Relaxed structures: F-43m GaP(110) on Cmc21 SrBi2Ta2O9(100)

3 cells of GaP(110) on 2 of SrBi2Ta2O9(100), with [001] along [001]; the film is strained by +1.5% and −4.0% in the plane and +0.2% along its normal. The learned potential PET-MAD placed the film on the substrate, for up to three pairs of terminations. DFT then relaxed up to 6 Å on each side of the interface, with the rest of the substrate held and the rest of the film rigid, and the same atoms of each slab alone.

The interface (16 Bi, 30 Ga, 72 O, 30 P, 8 Sr and 16 Ta atoms), relaxed in r2SCAN+rVV10:
172
Lattice="5.518 0 0 0 11.0662 0 0 0 57.6" pbc="T T F"
O 1.393 0.342 6.933
O 4.155 5.213 6.933
O 1.393 5.875 6.933
O 4.155 10.746 6.933
Bi 5.297 0.95 8.042
Bi 2.537 4.596 8.03
Bi 5.297 6.483 8.042
Bi 2.537 10.129 8.03
O 2.872 0.779 9.343
O 0.115 4.758 9.343
O 2.872 6.312 9.343
O 0.115 10.291 9.343
Ta 2.834 1.353 11.144
O 4.294 2.709 11.082
O 1.533 2.82 11.088
Ta 0.074 4.178 11.143
Ta 2.834 6.886 11.144
O 4.294 8.242 11.082
O 1.533 8.353 11.088
Ta 0.074 9.712 11.143
O 1.445 0.042 11.603
O 4.205 5.49 11.604
O 1.445 5.575 11.603
O 4.205 11.023 11.604
Sr 0.034 1.392 13.22
O 2.891 1.611 13.22
O 0.132 3.922 13.22
Sr 2.792 4.141 13.22
Sr 0.034 6.925 13.22
O 2.891 7.144 13.22
O 0.132 9.455 13.22
Sr 2.792 9.674 13.22
O 1.41 0.084 14.933
O 4.169 5.449 14.933
O 1.41 5.617 14.933
O 4.169 10.982 14.933
Ta 2.833 1.373 15.322
O 4.364 2.648 15.321
O 1.605 2.885 15.321
Ta 0.073 4.16 15.322
Ta 2.833 6.906 15.322
O 4.364 8.182 15.321
O 1.605 8.418 15.321
Ta 0.073 9.693 15.322
O 2.911 1.032 17.17
O 0.152 4.501 17.17
O 2.911 6.566 17.17
O 0.152 10.034 17.17
Bi 5.305 1.216 18.165
Bi 2.546 4.317 18.165
Bi 5.305 6.749 18.165
Bi 2.546 9.85 18.165
O 1.296 0.055 19.442
O 4.055 2.712 19.376
O 1.296 2.821 19.376
O 4.055 5.478 19.442
O 1.296 5.588 19.442
O 4.055 8.245 19.376
O 1.296 8.354 19.376
O 4.055 11.012 19.442
Bi 2.546 1.55 20.653
Bi 5.305 3.983 20.653
Bi 2.546 7.083 20.653
Bi 5.305 9.516 20.653
O 0.152 1.734 21.648
O 2.911 3.799 21.648
O 0.152 7.267 21.648
O 2.911 9.332 21.648
O 1.605 0.118 23.497
Ta 0.073 1.393 23.496
Ta 2.833 4.14 23.496
O 4.364 5.415 23.497
O 1.605 5.651 23.497
Ta 0.073 6.926 23.496
Ta 2.833 9.673 23.496
O 4.364 10.948 23.497
O 4.169 2.682 23.885
O 1.41 2.851 23.885
O 4.169 8.215 23.885
O 1.41 8.384 23.885
O 0.132 1.156 25.598
Sr 2.792 1.375 25.598
Sr 0.034 4.158 25.598
O 2.891 4.378 25.598
O 0.132 6.689 25.598
Sr 2.792 6.908 25.598
Sr 0.034 9.691 25.598
O 2.891 9.911 25.598
O 1.449 8.347 27.236
O 4.189 2.735 27.323
O 1.433 2.791 27.295
O 4.212 8.277 27.305
Ta 0.113 1.403 27.628
O 1.523 5.586 27.574
O 1.497 0.028 27.67
Ta 2.847 4.165 27.735
O 4.269 5.509 27.743
Ta 0.098 6.927 27.714
Ta 2.832 9.637 27.68
O 4.229 -0.001 27.756
O 0.365 7.24 29.515
O 2.792 9.178 29.536
O 0.061 1.753 29.554
O 2.617 3.93 29.556
Bi 3.474 1.147 30.357
Bi 2.488 7.24 30.418
Bi 0.74 3.373 30.915
Bi 5.115 9.756 31.346
O 4.212 7.717 31.747
O 4.354 2.634 31.791
O 1.556 1.519 31.957
O 1.491 8.292 32.09
P 2.242 5.098 33.097
Ga 3.598 3.226 33.422
Ga 3.697 6.981 33.438
Ga 3.592 10.577 33.418
P 2.196 1.392 33.481
P 2.181 8.699 33.509
Ga 1.033 5.075 35.146
Ga 0.757 1.366 35.316
P 5.024 3.296 35.26
P 5.046 6.85 35.297
Ga 0.763 8.788 35.336
P 4.863 10.611 35.379
P 2.191 1.423 37.191
Ga 3.642 3.26 37.183
P 2.212 5.078 37.187
Ga 3.63 6.904 37.19
P 2.198 8.753 37.202
Ga 3.553 10.626 37.273
Ga 0.856 1.396 39.127
P 4.963 3.241 39.127
Ga 0.856 5.085 39.127
P 4.963 6.93 39.127
Ga 0.856 8.774 39.127
P 4.963 10.619 39.127
P 2.204 1.397 41.053
Ga 3.615 3.241 41.053
P 2.204 5.086 41.053
Ga 3.615 6.929 41.053
P 2.204 8.774 41.053
Ga 3.615 10.618 41.053
Ga 0.856 1.396 42.978
P 4.963 3.241 42.978
Ga 0.856 5.085 42.978
P 4.963 6.93 42.978
Ga 0.856 8.774 42.978
P 4.963 10.619 42.978
P 2.204 1.397 44.903
Ga 3.615 3.241 44.903
P 2.204 5.086 44.903
Ga 3.615 6.929 44.903
P 2.204 8.774 44.903
Ga 3.615 10.618 44.903
Ga 0.842 1.396 46.801
P 4.941 3.24 46.843
Ga 0.842 5.085 46.801
P 4.941 6.929 46.843
Ga 0.842 8.773 46.801
P 4.941 10.618 46.843
P 2.203 1.393 48.731
P 2.203 5.082 48.731
P 2.203 8.771 48.731
Ga 3.619 3.237 48.828
Ga 3.619 6.926 48.828
Ga 3.619 10.615 48.828
Ga 0.467 1.389 50.261
Ga 0.467 5.078 50.261
Ga 0.467 8.767 50.261
P 4.803 3.233 50.885
P 4.803 6.922 50.885
P 4.803 10.611 50.885

The strained slab of F-43m GaP(110) alone (30 Ga and 30 P atoms), relaxed in r2SCAN+rVV10:
60
Lattice="5.518 0 0 0 11.0662 0 0 0 32" pbc="T T F"
P 1.894 1.702 7.13
P 1.894 5.392 7.131
P 1.895 9.081 7.13
Ga 3.076 3.548 7.756
Ga 3.077 7.238 7.758
Ga 3.077 10.925 7.755
Ga 0.708 1.706 9.186
Ga 0.709 5.395 9.187
Ga 0.709 9.085 9.186
P 4.812 3.552 9.284
P 4.813 7.24 9.285
P 4.811 10.928 9.284
P 2.029 1.709 11.171
Ga 3.449 3.554 11.214
P 2.03 5.399 11.172
Ga 3.451 7.243 11.214
P 2.03 9.086 11.172
Ga 3.449 10.931 11.214
Ga 0.706 1.71 13.112
P 4.814 3.555 13.112
Ga 0.706 5.399 13.112
P 4.814 7.244 13.112
Ga 0.706 9.088 13.112
P 4.814 10.932 13.112
P 2.055 1.711 15.037
Ga 3.465 3.554 15.037
P 2.055 5.399 15.037
Ga 3.465 7.243 15.037
P 2.055 9.088 15.037
Ga 3.465 10.932 15.037
Ga 0.706 1.71 16.963
P 4.814 3.555 16.963
Ga 0.706 5.399 16.963
P 4.814 7.244 16.963
Ga 0.706 9.088 16.963
P 4.814 10.932 16.963
P 2.055 1.711 18.888
Ga 3.465 3.554 18.888
P 2.055 5.399 18.888
Ga 3.465 7.243 18.888
P 2.055 9.088 18.888
Ga 3.465 10.932 18.888
Ga 0.692 1.71 20.785
P 4.791 3.554 20.828
Ga 0.692 5.398 20.785
P 4.791 7.243 20.828
Ga 0.692 9.087 20.785
P 4.791 10.932 20.828
P 2.054 1.707 22.716
P 2.054 5.396 22.716
P 2.054 9.084 22.716
Ga 3.469 3.551 22.812
Ga 3.469 7.24 22.812
Ga 3.469 10.929 22.812
Ga 0.317 1.703 24.245
Ga 0.317 5.392 24.245
Ga 0.317 9.081 24.245
P 4.654 3.547 24.87
P 4.654 7.236 24.87
P 4.654 10.924 24.87
